Relaxed surfaces of MgZn2 (P63/mmc)

Miller indices refer to the conventional cell with roughly a = 5.2 Å, c = 8.5 Å. A slab's termination, or an adsorbate's site, needn't be the most stable one. Unless it was free, the lattice is the bulk crystal's, which may come from another functional.

A (10-10) slab (8 Mg and 16 Zn atoms), relaxed in RPBE:
24
Lattice="5.2759 0 0 0 8.6474 0 0 0 21.9938" pbc="T T F"
Zn 2.638 6.486 6.941
Mg 0 4.889 7.245
Mg 0 8.082 7.245
Zn 1.266 2.162 7.805
Zn 4.01 2.162 7.805
Zn 2.638 0.012 8.587
Zn 2.638 4.311 8.587
Zn 1.311 6.486 9.48
Zn 3.965 6.486 9.48
Mg 0 0.543 10.241
Zn 2.638 2.162 10.238
Mg 0 3.78 10.241
Mg 2.638 4.867 11.753
Zn 0 6.486 11.756
Mg 2.638 8.104 11.753
Zn 1.327 2.162 12.514
Zn 3.949 2.162 12.514
Zn 0 4.336 13.407
Zn 0 8.635 13.407
Zn 1.372 6.486 14.189
Zn 3.904 6.486 14.189
Mg 2.638 0.565 14.749
Mg 2.638 3.759 14.749
Zn 0 2.162 15.053

A (10-10) slab with Cl added as an adsorbate (1 Cl, 16 Mg and 32 Zn atoms), relaxed in RPBE with the first 24 atoms held:
49
Lattice="5.2759 8.6474 0 -5.2759 8.6474 0 0 0 21.9938" pbc="T T F"
Zn -2.638 6.486 5.691
Zn 2.638 6.486 5.691
Mg 0 4.889 5.995
Mg 0 8.082 5.995
Mg 0 13.536 5.995
Mg 0 16.73 5.995
Zn -1.266 2.162 6.555
Zn 1.266 2.162 6.555
Zn -1.266 10.809 6.555
Zn 1.266 10.809 6.555
Zn -2.638 8.66 7.337
Zn 2.638 8.66 7.337
Zn -2.638 12.959 7.337
Zn 2.638 12.959 7.337
Zn -1.311 6.486 8.23
Zn 1.311 6.486 8.23
Zn -1.311 15.133 8.23
Zn 1.311 15.133 8.23
Mg 0 0.543 8.991
Mg 0 3.78 8.991
Mg 0 9.191 8.991
Zn -2.638 10.809 8.988
Zn 2.638 10.809 8.988
Mg 0 12.428 8.991
Mg -2.638 4.882 10.508
Mg 2.638 4.851 10.497
Zn 0 6.486 10.524
Mg -2.638 8.12 10.497
Mg 2.638 8.089 10.508
Zn 0 15.133 10.524
Zn 1.327 10.809 11.172
Zn 3.949 10.809 11.172
Zn -3.939 10.809 11.345
Zn -1.337 10.809 11.345
Zn 0.007 4.344 12.182
Zn -0.007 8.627 12.182
Zn -0.007 12.992 12.182
Zn 0.007 17.274 12.182
Zn -3.916 6.493 12.983
Zn -1.359 6.493 12.983
Zn 1.359 6.478 12.983
Zn 3.916 6.478 12.983
Mg -2.638 9.148 13.534
Mg 2.638 9.148 13.512
Mg -2.638 12.471 13.534
Mg 2.638 12.471 13.512
Zn -0.314 2.162 13.681
Zn 0.314 10.809 13.681
Cl -2.638 10.809 15.38

A (10-10) slab with OH added as an adsorbate (1 H, 16 Mg, 1 O and 32 Zn atoms), relaxed in RPBE with the first 24 atoms held:
50
Lattice="5.2759 8.6474 0 -5.2759 8.6474 0 0 0 21.9938" pbc="T T F"
Zn -2.638 6.486 5.691
Zn 2.638 6.486 5.691
Mg 0 4.889 5.995
Mg 0 8.082 5.995
Mg 0 13.536 5.995
Mg 0 16.73 5.995
Zn -1.266 2.162 6.555
Zn 1.266 2.162 6.555
Zn -1.266 10.809 6.555
Zn 1.266 10.809 6.555
Zn -2.638 8.66 7.337
Zn 2.638 8.66 7.337
Zn -2.638 12.959 7.337
Zn 2.638 12.959 7.337
Zn -1.311 6.486 8.23
Zn 1.311 6.486 8.23
Zn -1.311 15.133 8.23
Zn 1.311 15.133 8.23
Mg 0 0.543 8.991
Mg 0 3.78 8.991
Mg 0 9.191 8.991
Zn -2.638 10.809 8.988
Zn 2.638 10.809 8.988
Mg 0 12.428 8.991
Mg -2.638 4.848 10.515
Mg 2.638 4.882 10.513
Zn 0 6.486 10.527
Mg -2.638 8.089 10.513
Mg 2.638 8.123 10.515
Zn 0 15.133 10.527
Zn -3.945 10.809 11.185
Zn -1.331 10.809 11.185
Zn 1.329 10.809 11.31
Zn 3.947 10.809 11.31
Zn -0.009 4.337 12.187
Zn 0.009 8.634 12.187
Zn 5.267 8.634 12.187
Zn 0.009 12.985 12.187
Zn -3.915 6.468 12.982
Zn -1.361 6.468 12.982
Zn 1.361 6.504 12.982
Zn 3.915 6.504 12.982
Mg -2.638 9.143 13.518
Mg 2.638 9.209 13.549
Mg 2.638 12.41 13.549
Mg -2.638 12.476 13.518
Zn 0.313 2.162 13.705
Zn -0.313 10.809 13.705
O 2.638 10.809 14.768
H 2.638 10.809 15.737
